Relaxed surfaces of AlNiCoSi2 (P3m1)

Miller indices refer to the conventional cell with roughly a = 3.9 Å, c = 4.6 Å. A slab's termination, or an adsorbate's site, needn't be the most stable one. Unless it was free, the lattice is the bulk crystal's, which may come from another functional.

A (11-20) slab (4 Al, 4 Co, 4 Ni and 8 Si atoms), relaxed in RPBE:
20
Lattice="4.6334 0 0 0 6.9413 0 0 0 20.0314" pbc="T T F"
Al 4.537 3.476 6.876
Ni 0.72 1.154 7.048
Si 1.632 5.818 7.001
Si 3.023 1.085 7.056
Co 3.934 5.799 7.072
Al 4.561 0.004 9.014
Si 1.641 2.305 8.969
Co 3.915 2.348 9.034
Ni 0.779 4.594 9.048
Si 3.059 4.653 8.97
Ni 0.779 1.123 10.984
Al 4.561 3.475 11.017
Co 3.915 5.819 10.998
Si 3.059 1.182 11.062
Si 1.641 5.775 11.062
Si 1.632 2.347 13.03
Co 3.934 2.328 12.96
Ni 0.72 4.625 12.983
Si 3.023 4.556 12.976
Al 4.537 0.005 13.156

A (11-20) slab with H added as an adsorbate (8 Al, 8 Co, 1 H, 8 Ni and 16 Si atoms), relaxed in RPBE with the first 20 atoms held:
41
Lattice="4.6334 6.9413 0 -4.6334 6.9413 0 0 0 20.0314" pbc="T T F"
Al -0.096 3.476 5.626
Al -0.096 10.417 5.626
Ni 0.72 1.154 5.798
Si -3.002 5.818 5.751
Co -0.699 5.799 5.822
Si 1.632 5.818 5.751
Si -1.611 8.027 5.806
Si 3.023 8.027 5.806
Ni 0.72 8.096 5.798
Co -0.699 12.74 5.822
Si -1.574 4.653 7.72
Si 3.059 4.653 7.72
Si -2.992 9.246 7.719
Si 1.641 9.246 7.719
Co -0.719 2.348 7.784
Ni 0.779 4.594 7.798
Al -0.073 6.946 7.764
Al 4.561 6.946 7.764
Co -0.719 9.289 7.784
Ni 0.779 11.535 7.798
Ni -3.853 8.059 9.737
Al -0.093 3.48 9.757
Si -2.989 5.762 9.806
Co -0.714 5.832 9.76
Si 1.653 5.754 9.787
Si -1.574 8.117 9.782
Ni 0.78 8.065 9.76
Si 3.064 8.118 9.793
Al -0.08 10.409 9.775
Co -0.716 12.759 9.76
Co -0.688 2.328 11.707
Si -1.598 4.557 11.733
Ni 0.735 4.622 11.721
Si -3.015 9.326 11.704
Si 1.657 9.319 11.706
Si -1.596 11.486 11.735
Ni 0.733 11.559 11.73
Co -0.725 9.2 11.762
Al -0.031 6.912 11.876
Al 4.518 6.947 11.916
H -0.901 8.092 12.923

A (11-20) slab with H added as an adsorbate (8 Al, 8 Co, 1 H, 8 Ni and 16 Si atoms), relaxed in RPBE with the first 20 atoms held:
41
Lattice="4.6334 6.9413 0 -4.6334 6.9413 0 0 0 20.0314" pbc="T T F"
Al -0.096 3.476 5.626
Al -0.096 10.417 5.626
Ni 0.72 1.154 5.798
Si -3.002 5.818 5.751
Co -0.699 5.799 5.822
Si 1.632 5.818 5.751
Si -1.611 8.027 5.806
Si 3.023 8.027 5.806
Ni 0.72 8.096 5.798
Co -0.699 12.74 5.822
Si -1.574 4.653 7.72
Si 3.059 4.653 7.72
Si -2.992 9.246 7.719
Si 1.641 9.246 7.719
Co -0.719 2.348 7.784
Ni 0.779 4.594 7.798
Al -0.073 6.946 7.764
Al 4.561 6.946 7.764
Co -0.719 9.289 7.784
Ni 0.779 11.535 7.798
Ni 0.776 8.049 9.748
Ni -3.858 8.068 9.736
Al -0.026 3.484 9.782
Si -3.001 5.789 9.783
Co -0.726 5.822 9.777
Si 1.633 5.779 9.778
Si -1.584 8.141 9.795
Si 3.056 8.14 9.813
Al -0.032 10.41 9.753
Co -0.725 12.763 9.754
Si -1.636 4.534 11.615
Si -1.606 11.459 11.621
Co -0.714 2.334 11.711
Co -0.715 9.275 11.695
Ni 0.708 11.571 11.728
Ni 0.745 4.698 11.798
Si -3.015 9.294 11.794
Si 1.615 9.3 11.796
Al -0.11 6.976 11.907
Al 4.551 6.954 11.907
H 0.759 5.853 12.97
